Relaxed structures from a DFT study of interstitial Mg at the Frank partial of interstitial type in Si (Fd-3m)

They can include metastable forms and reference structures, such as a clean host or a free molecule. Learned potentials proposed many of the starting structures, and made any amorphous part.

The defect in the dipole's cell (MgSi624, charge +2), relaxed in r2SCAN:
625
Lattice="20.0514 -20.3168 -0.0005 20.2121 20.3168 -0.0013 0 0 15.3992" pbc="T T T"
Si 25.357 -12.396 0.02
Si 18.647 -9.758 0.018
Si 14.121 -9.157 0.004
Si 20.896 -9.014 0.039
Si 14.132 -6.767 0.043
Si 18.795 9.022 0.038
Si 25.576 9.203 0.005
Si 21.042 9.774 0.017
Si 14.338 12.395 0.02
Si 25.371 -10.054 0.058
Si 27.656 -9.529 0.102
Si 27.655 -7.148 0.119
Si 20.916 -6.664 0.079
Si 29.92 -6.576 0.13
Si 23.197 -5.984 0.1
Si 16.367 -5.898 0.068
Si 23.23 -3.608 0.145
Si 16.375 -3.519 0.118
Si 11.797 -2.808 0.12
Si 18.653 -2.741 0.13
Si 21.019 2.754 0.128
Si 23.295 3.543 0.139
Si 16.445 3.605 0.14
Si 23.318 5.925 0.065
Si 16.49 5.98 0.099
Si 9.775 6.558 0.131
Si 18.768 6.672 0.079
Si 25.547 6.812 0.061
Si 12.039 7.139 0.119
Si 12.038 9.52 0.102
Si 14.321 10.053 0.058
Si 29.948 -4.181 0.174
Si 25.526 -2.93 0.165
Si 18.69 -0.369 0.195
Si 20.961 0.383 0.212
Si 14.16 2.894 0.167
Si 27.943 2.927 0.162
Si 9.755 4.162 0.176
Si 25.496 -0.513 0.321
Si 14.17 0.474 0.279
Si 11.91 -0.294 0.425
Si 27.85 0.204 0.53
Si 8.299 -1.336 1.472
Si 31.389 1.36 1.485
Si 6.012 -1.135 1.597
Si 33.679 1.146 1.599
Si 19.746 -19.147 1.75
Si 35.85 -1.948 1.738
Si 33.741 -1.116 1.656
Si 5.952 1.126 1.655
Si 3.842 1.956 1.739
Si 37.812 1.981 1.732
Si 22.088 18.35 1.731
Si 19.941 19.159 1.749
Si 17.562 -15.995 1.837
Si 6.385 -4.762 1.841
Si 8.503 -3.631 1.84
Si 31.199 3.658 1.848
Si 33.316 4.791 1.841
Si 22.13 16.009 1.835
Si 24.116 -16.062 1.869
Si 19.756 -15.203 1.854
Si 26.441 -13.254 1.944
Si 13.085 -13.2 1.869
Si 19.753 -12.872 1.898
Si 15.268 -12.227 1.888
Si 21.988 -12.147 1.919
Si 15.273 -9.87 1.926
Si 10.811 -9.565 1.892
Si 17.502 -9.017 1.947
Si 10.855 -7.187 1.888
Si 33.335 -4.739 1.898
Si 35.628 -4.248 1.868
Si 6.36 4.738 1.898
Si 28.844 7.228 1.892
Si 22.192 9.037 1.945
Si 28.888 9.606 1.892
Si 24.417 9.899 1.928
Si 17.706 12.153 1.918
Si 24.429 12.255 1.887
Si 19.939 12.884 1.896
Si 26.613 13.229 1.866
Si 13.254 13.252 1.944
Si 19.937 15.215 1.853
Si 28.739 -10.446 2.031
Si 22.008 -9.812 1.961
Si 24.284 -9.19 1.985
Si 31.004 -7.503 2.041
Si 24.303 -6.827 2.023
Si 17.515 -6.656 1.988
Si 26.585 -6.218 2.047
Si 12.977 -6.027 1.971
Si 19.777 -5.885 2.008
Si 12.963 -3.592 2.035
Si 19.909 5.897 2.007
Si 26.722 6.069 1.976
Si 13.105 6.206 2.047
Si 22.17 6.675 1.991
Si 15.384 6.826 2.021
Si 8.693 7.492 2.041
Si 15.409 9.189 1.985
Si 17.682 9.819 1.96
Si 10.955 10.436 2.03
Si 26.621 -3.811 2.091
Si 19.805 -3.522 2.05
Si 28.906 -3.198 2.139
Si 22.093 -2.795 2.072
Si 15.223 -2.735 2.051
Si 22.114 -0.419 2.13
Si 17.56 0.423 2.128
Si 17.587 2.799 2.068
Si 24.465 2.753 2.055
Si 10.789 3.156 2.135
Si 19.873 3.534 2.054
Si 26.715 3.63 2.063
Si 13.067 3.8 2.083
Si 15.296 -0.341 2.178
Si 24.375 0.36 2.197
Si 10.875 0.719 2.424
Si 28.856 -0.78 2.52
Si 8.824 -0.067 3.335
Si 30.895 0.082 3.353
Si 5.035 -1.925 3.544
Si 34.654 1.941 3.547
Si 32.553 -1.595 3.58
Si 2.88 -1.158 3.647
Si 36.809 1.169 3.647
Si 7.151 1.596 3.575
Si 20.757 -18.343 3.68
Si 36.845 -1.143 3.663
Si 2.843 1.155 3.663
Si 18.931 18.353 3.679
Si 20.83 -16.001 3.775
Si 23.047 -15.264 3.797
Si 16.469 -15.226 3.767
Si 23.077 -12.951 3.841
Si 16.432 -12.904 3.809
Si 18.644 -12.099 3.826
Si 11.956 -10.225 3.818
Si 9.707 -6.535 3.803
Si 5.181 -4.214 3.756
Si 9.726 -4.146 3.788
Si 32.254 -3.88 3.819
Si 7.443 3.881 3.819
Si 29.97 4.178 3.79
Si 34.514 4.231 3.757
Si 29.993 6.569 3.805
Si 32.127 7.728 3.796
Si 27.739 10.258 3.817
Si 21.05 12.113 3.825
Si 27.784 12.621 3.795
Si 23.261 12.923 3.808
Si 16.616 12.957 3.84
Si 23.225 15.244 3.766
Si 16.646 15.27 3.796
Si 18.861 16.011 3.774
Si 25.356 -12.396 3.87
Si 25.371 -10.054 3.908
Si 18.647 -9.758 3.868
Si 14.117 -9.16 3.854
Si 20.896 -9.013 3.889
Si 14.132 -6.769 3.892
Si 20.918 -6.662 3.929
Si 23.197 -5.978 3.95
Si 16.366 -5.898 3.917
Si 23.326 5.918 3.916
Si 16.491 5.98 3.949
Si 18.769 6.671 3.929
Si 25.557 6.798 3.896
Si 18.796 9.021 3.888
Si 25.579 9.19 3.853
Si 21.043 9.773 3.867
Si 14.321 10.052 3.907
Si 14.338 12.395 3.869
Si 27.656 -9.529 3.952
Si 27.654 -7.147 3.97
Si 29.92 -6.575 3.981
Si 29.947 -4.181 4.032
Si 23.238 -3.602 3.992
Si 16.377 -3.518 3.968
Si 25.524 -2.895 4.019
Si 11.797 -2.809 3.97
Si 18.655 -2.739 3.979
Si 18.703 -0.368 4.042
Si 20.978 0.379 4.046
Si 21.03 2.75 3.978
Si 27.907 2.832 3.977
Si 14.16 2.894 4.017
Si 23.306 3.537 3.972
Si 16.446 3.605 3.99
Si 9.755 4.162 4.026
Si 9.775 6.558 3.981
Si 12.039 7.139 3.968
Si 12.038 9.519 3.951
Si 25.517 -0.474 4.135
Si 14.17 0.474 4.13
Si 11.91 -0.294 4.275
Si 27.77 0.311 4.291
Si 8.299 -1.337 5.322
Si 31.398 1.359 5.336
Si 6.011 -1.135 5.447
Si 33.745 -1.116 5.511
Si 5.951 1.126 5.505
Si 33.685 1.146 5.452
Si 19.747 -19.147 5.6
Si 35.853 -1.949 5.591
Si 3.841 1.956 5.589
Si 37.812 1.981 5.582
Si 22.088 18.35 5.581
Si 19.941 19.159 5.6
Si 24.116 -16.062 5.719
Si 17.561 -15.995 5.686
Si 19.756 -15.203 5.704
Si 13.084 -13.203 5.717
Si 19.753 -12.872 5.747
Si 15.266 -12.228 5.738
Si 10.81 -9.568 5.741
Si 10.855 -7.189 5.737
Si 6.385 -4.764 5.69
Si 33.337 -4.739 5.746
Si 35.629 -4.249 5.718
Si 8.503 -3.631 5.689
Si 31.195 3.656 5.689
Si 6.36 4.738 5.747
Si 33.312 4.788 5.69
Si 28.84 7.222 5.736
Si 28.887 9.6 5.739
Si 24.43 12.251 5.736
Si 19.938 12.884 5.746
Si 26.613 13.228 5.715
Si 19.937 15.215 5.703
Si 22.13 16.009 5.684
Si 26.44 -13.254 5.794
Si 21.988 -12.146 5.769
Si 15.272 -9.871 5.775
Si 22.008 -9.811 5.811
Si 24.284 -9.188 5.835
Si 17.501 -9.017 5.796
Si 17.515 -6.656 5.838
Si 12.976 -6.028 5.82
Si 26.721 6.055 5.818
Si 22.172 6.673 5.836
Si 22.193 9.035 5.795
Si 15.409 9.189 5.834
Si 17.682 9.819 5.81
Si 24.419 9.894 5.774
Si 17.705 12.153 5.768
Si 13.254 13.252 5.793
Si 28.739 -10.446 5.88
Si 31.005 -7.506 5.888
Si 24.305 -6.825 5.87
Si 26.585 -6.211 5.895
Si 19.778 -5.884 5.857
Si 26.624 -3.803 5.93
Si 12.964 -3.592 5.885
Si 19.807 -3.521 5.899
Si 22.095 -2.791 5.917
Si 15.224 -2.735 5.899
Si 24.468 2.749 5.897
Si 17.59 2.798 5.917
Si 19.877 3.532 5.898
Si 26.725 3.616 5.884
Si 13.067 3.8 5.932
Si 19.912 5.895 5.856
Si 13.105 6.206 5.896
Si 15.384 6.826 5.871
Si 8.692 7.492 5.891
Si 10.955 10.434 5.88
Si 28.902 -3.162 5.979
Si 22.12 -0.415 5.974
Si 15.299 -0.34 6.026
Si 17.565 0.423 5.974
Si 24.383 0.353 6.026
Si 10.789 3.156 5.985
Si 28.825 -0.719 6.267
Si 10.875 0.719 6.274
Si 8.824 -0.067 7.184
Si 30.869 0.076 7.188
Si 5.035 -1.925 7.394
Si 32.539 -1.592 7.426
Si 7.151 1.596 7.425
Si 34.657 1.943 7.398
Si 20.757 -18.342 7.53
Si 2.88 -1.158 7.497
Si 36.846 -1.143 7.515
Si 2.843 1.155 7.513
Si 36.81 1.17 7.498
Si 18.932 18.353 7.53
Si 20.831 -16.001 7.624
Si 23.047 -15.264 7.647
Si 16.469 -15.225 7.617
Si 5.181 -4.213 7.605
Si 9.726 -4.146 7.637
Si 29.97 4.178 7.633
Si 34.514 4.232 7.604
Si 29.992 6.568 7.648
Si 32.126 7.727 7.644
Si 27.784 12.621 7.644
Si 23.225 15.245 7.615
Si 16.646 15.27 7.646
Si 18.861 16.011 7.624
Si 23.077 -12.951 7.691
Si 16.432 -12.904 7.658
Si 25.356 -12.396 7.719
Si 18.645 -12.098 7.676
Si 11.956 -10.226 7.666
Si 18.648 -9.758 7.717
Si 14.117 -9.16 7.703
Si 20.896 -9.012 7.738
Si 14.132 -6.769 7.742
Si 9.706 -6.535 7.652
Si 32.255 -3.879 7.666
Si 7.443 3.881 7.669
Si 25.558 6.796 7.735
Si 18.796 9.021 7.737
Si 25.58 9.189 7.7
Si 21.042 9.773 7.715
Si 27.739 10.257 7.664
Si 21.05 12.113 7.674
Si 14.339 12.395 7.719
Si 23.261 12.924 7.655
Si 16.616 12.956 7.69
Si 25.371 -10.053 7.757
Si 27.655 -9.528 7.801
Si 27.654 -7.147 7.815
Si 20.918 -6.661 7.777
Si 29.92 -6.576 7.824
Si 23.198 -5.977 7.797
Si 16.366 -5.898 7.766
Si 23.24 -3.601 7.836
Si 16.377 -3.519 7.817
Si 11.797 -2.809 7.819
Si 18.655 -2.739 7.826
Si 21.031 2.75 7.826
Si 27.905 2.833 7.812
Si 23.306 3.537 7.809
Si 16.446 3.605 7.838
Si 23.326 5.917 7.763
Si 16.491 5.98 7.798
Si 9.775 6.558 7.831
Si 18.769 6.671 7.776
Si 12.039 7.139 7.818
Si 12.038 9.519 7.801
Si 14.321 10.052 7.757
Si 29.946 -4.183 7.856
Si 25.526 -2.894 7.86
Si 18.704 -0.368 7.89
Si 20.978 0.379 7.888
Si 14.161 2.894 7.866
Si 9.755 4.162 7.876
Si 25.519 -0.473 7.971
Si 14.17 0.474 7.977
Si 11.91 -0.294 8.124
Si 27.772 0.312 8.092
Si 8.299 -1.336 9.171
Si 31.392 1.361 9.17
Si 6.011 -1.135 9.296
Si 33.68 1.147 9.299
Si 35.847 -1.948 9.439
Si 33.737 -1.115 9.355
Si 5.952 1.126 9.355
Si 3.842 1.956 9.438
Si 37.812 1.981 9.434
Si 22.088 18.35 9.432
Si 19.746 -19.147 9.451
Si 17.562 -15.994 9.535
Si 6.385 -4.762 9.539
Si 8.503 -3.631 9.539
Si 31.198 3.658 9.529
Si 33.315 4.791 9.538
Si 22.13 16.009 9.534
Si 19.941 19.159 9.45
Si 24.116 -16.062 9.569
Si 19.757 -15.203 9.554
Si 26.441 -13.254 9.643
Si 13.085 -13.2 9.564
Si 19.754 -12.872 9.597
Si 15.268 -12.226 9.587
Si 21.988 -12.146 9.619
Si 15.273 -9.87 9.624
Si 10.811 -9.566 9.589
Si 17.502 -9.017 9.645
Si 10.855 -7.188 9.586
Si 33.336 -4.739 9.593
Si 35.628 -4.248 9.567
Si 6.36 4.738 9.597
Si 28.843 7.226 9.581
Si 22.191 9.038 9.644
Si 28.888 9.604 9.587
Si 24.417 9.899 9.617
Si 17.706 12.153 9.618
Si 24.429 12.255 9.584
Si 19.938 12.884 9.596
Si 26.613 13.229 9.563
Si 13.254 13.252 9.643
Si 19.937 15.215 9.553
Si 28.74 -10.446 9.729
Si 22.008 -9.811 9.66
Si 24.284 -9.189 9.684
Si 31.004 -7.503 9.736
Si 24.304 -6.826 9.718
Si 17.515 -6.656 9.687
Si 26.586 -6.216 9.744
Si 12.976 -6.027 9.669
Si 19.778 -5.885 9.705
Si 12.963 -3.592 9.734
Si 19.806 -3.521 9.746
Si 15.224 -2.735 9.748
Si 24.468 2.752 9.736
Si 19.874 3.534 9.742
Si 26.72 3.624 9.715
Si 19.909 5.897 9.705
Si 26.723 6.063 9.661
Si 13.105 6.206 9.746
Si 22.169 6.676 9.68
Si 15.384 6.826 9.72
Si 8.693 7.492 9.74
Si 15.409 9.189 9.684
Si 17.682 9.819 9.659
Si 10.955 10.436 9.729
Si 26.621 -3.807 9.77
Si 28.909 -3.203 9.814
Si 22.095 -2.794 9.761
Si 22.118 -0.418 9.818
Si 17.561 0.423 9.819
Si 17.588 2.799 9.766
Si 10.789 3.156 9.835
Si 13.067 3.8 9.782
Si 15.296 -0.341 9.875
Si 24.381 0.358 9.859
Si 28.888 -0.762 10.006
Si 10.875 0.719 10.123
Si 8.825 -0.067 11.034
Si 30.878 0.084 11.032
Si 5.035 -1.925 11.243
Si 34.652 1.942 11.246
Si 32.539 -1.594 11.275
Si 2.88 -1.158 11.347
Si 36.807 1.17 11.348
Si 7.151 1.596 11.274
Si 20.758 -18.342 11.38
Si 36.843 -1.143 11.363
Si 2.844 1.155 11.363
Si 18.929 18.354 11.379
Si 20.831 -16.001 11.474
Si 23.047 -15.263 11.496
Si 16.471 -15.225 11.466
Si 23.077 -12.95 11.541
Si 16.432 -12.904 11.507
Si 18.645 -12.098 11.526
Si 11.959 -10.219 11.515
Si 9.707 -6.533 11.501
Si 5.181 -4.214 11.455
Si 9.726 -4.144 11.487
Si 32.256 -3.881 11.516
Si 7.443 3.881 11.519
Si 29.993 4.195 11.481
Si 34.516 4.232 11.452
Si 29.999 6.583 11.494
Si 32.134 7.735 11.493
Si 25.576 9.205 11.547
Si 27.741 10.262 11.511
Si 21.05 12.114 11.524
Si 27.784 12.626 11.493
Si 23.261 12.924 11.506
Si 16.615 12.957 11.54
Si 23.225 15.245 11.465
Si 16.646 15.27 11.496
Si 18.86 16.011 11.473
Si 25.357 -12.396 11.569
Si 25.371 -10.053 11.607
Si 18.647 -9.758 11.567
Si 14.12 -9.158 11.552
Si 20.897 -9.013 11.588
Si 14.132 -6.767 11.591
Si 20.917 -6.662 11.627
Si 23.198 -5.982 11.647
Si 16.367 -5.898 11.615
Si 27.921 2.866 11.638
Si 23.296 3.545 11.635
Si 23.318 5.927 11.613
Si 16.49 5.98 11.648
Si 18.768 6.672 11.626
Si 25.546 6.814 11.565
Si 18.795 9.022 11.587
Si 21.042 9.774 11.565
Si 14.321 10.053 11.607
Si 14.338 12.395 11.568
Si 27.656 -9.53 11.65
Si 27.655 -7.148 11.664
Si 29.92 -6.576 11.677
Si 29.949 -4.182 11.714
Si 23.235 -3.605 11.681
Si 16.375 -3.519 11.666
Si 25.529 -2.918 11.714
Si 11.797 -2.808 11.669
Si 18.653 -2.741 11.674
Si 18.692 -0.369 11.738
Si 20.963 0.383 11.72
Si 21.021 2.755 11.675
Si 14.16 2.894 11.716
Si 16.445 3.605 11.688
Si 9.755 4.163 11.725
Si 9.775 6.559 11.68
Si 12.039 7.139 11.668
Si 12.038 9.52 11.651
Si 25.51 -0.494 11.799
Si 27.871 0.23 11.836
Si 14.17 0.474 11.828
Si 11.91 -0.294 11.974
Si 8.3 -1.336 13.021
Si 31.385 1.356 13.027
Si 6.012 -1.135 13.146
Si 33.677 1.145 13.148
Si 33.735 -1.117 13.206
Si 5.952 1.127 13.205
Si 19.746 -19.147 13.3
Si 35.846 -1.947 13.289
Si 3.842 1.956 13.288
Si 37.812 1.981 13.282
Si 22.088 18.35 13.281
Si 19.941 19.159 13.299
Si 24.117 -16.061 13.419
Si 17.562 -15.994 13.386
Si 19.757 -15.203 13.404
Si 13.086 -13.198 13.415
Si 19.754 -12.872 13.447
Si 15.27 -12.226 13.437
Si 10.817 -9.558 13.44
Si 10.856 -7.182 13.437
Si 6.385 -4.762 13.39
Si 33.336 -4.739 13.445
Si 35.628 -4.248 13.418
Si 8.503 -3.631 13.389
Si 31.208 3.657 13.379
Si 6.361 4.738 13.447
Si 33.322 4.793 13.387
Si 28.867 7.25 13.433
Si 28.891 9.624 13.439
Si 24.43 12.255 13.435
Si 19.938 12.884 13.446
Si 26.613 13.23 13.415
Si 19.936 15.215 13.403
Si 22.13 16.009 13.384
Si 26.441 -13.254 13.493
Si 21.988 -12.147 13.469
Si 15.273 -9.869 13.474
Si 22.008 -9.812 13.51
Si 24.284 -9.19 13.534
Si 17.502 -9.018 13.496
Si 17.513 -6.658 13.537
Si 12.978 -6.025 13.52
Si 26.712 6.171 13.514
Si 22.168 6.677 13.535
Si 22.191 9.039 13.494
Si 15.408 9.189 13.534
Si 17.682 9.819 13.51
Si 24.418 9.898 13.473
Si 17.705 12.154 13.468
Si 13.254 13.252 13.493
Si 28.74 -10.446 13.579
Si 31.004 -7.503 13.588
Si 24.303 -6.827 13.569
Si 26.586 -6.222 13.594
Si 19.776 -5.89 13.556
Si 26.625 -3.815 13.627
Si 12.963 -3.59 13.584
Si 19.795 -3.528 13.598
Si 22.089 -2.818 13.615
Si 15.224 -2.735 13.599
Si 17.586 2.799 13.616
Si 24.418 2.789 13.593
Si 19.872 3.535 13.597
Si 13.067 3.8 13.632
Si 26.736 3.755 13.563
Si 19.908 5.898 13.555
Si 13.105 6.206 13.596
Si 15.384 6.826 13.57
Si 8.693 7.492 13.59
Si 10.955 10.435 13.579
Si 28.907 -3.197 13.676
Si 22.027 -0.445 13.673
Si 15.296 -0.34 13.726
Si 24.283 0.302 13.711
Si 17.561 0.424 13.673
Si 10.789 3.156 13.685
Mg 26.7 1.189 13.856
Si 28.858 -0.761 13.981
Si 10.875 0.719 13.973
Si 8.824 -0.067 14.884
Si 30.878 0.085 14.899
Si 5.035 -1.925 15.093
Si 32.54 -1.595 15.128
Si 7.151 1.596 15.124
Si 34.651 1.942 15.095
Si 20.758 -18.342 15.229
Si 2.88 -1.158 15.196
Si 36.845 -1.143 15.212
Si 2.844 1.155 15.213
Si 36.807 1.17 15.196
Si 18.931 18.353 15.228
Si 20.831 -16.001 15.324
Si 23.047 -15.264 15.346
Si 16.47 -15.225 15.317
Si 5.181 -4.213 15.306
Si 9.726 -4.144 15.337
Si 30.016 4.211 15.329
Si 34.515 4.232 15.305
Si 32.138 7.738 15.345
Si 27.784 12.625 15.345
Si 23.225 15.245 15.315
Si 16.646 15.27 15.346
Si 18.861 16.011 15.323
Si 23.077 -12.95 15.391
Si 16.432 -12.904 15.358
Si 18.645 -12.099 15.376
Si 11.959 -10.217 15.367
Si 9.707 -6.533 15.353
Si 32.256 -3.881 15.367
Si 7.443 3.881 15.369
Si 30.001 6.595 15.356
Si 27.741 10.262 15.368
Si 21.05 12.114 15.374
Si 23.261 12.924 15.357
Si 16.616 12.957 15.39
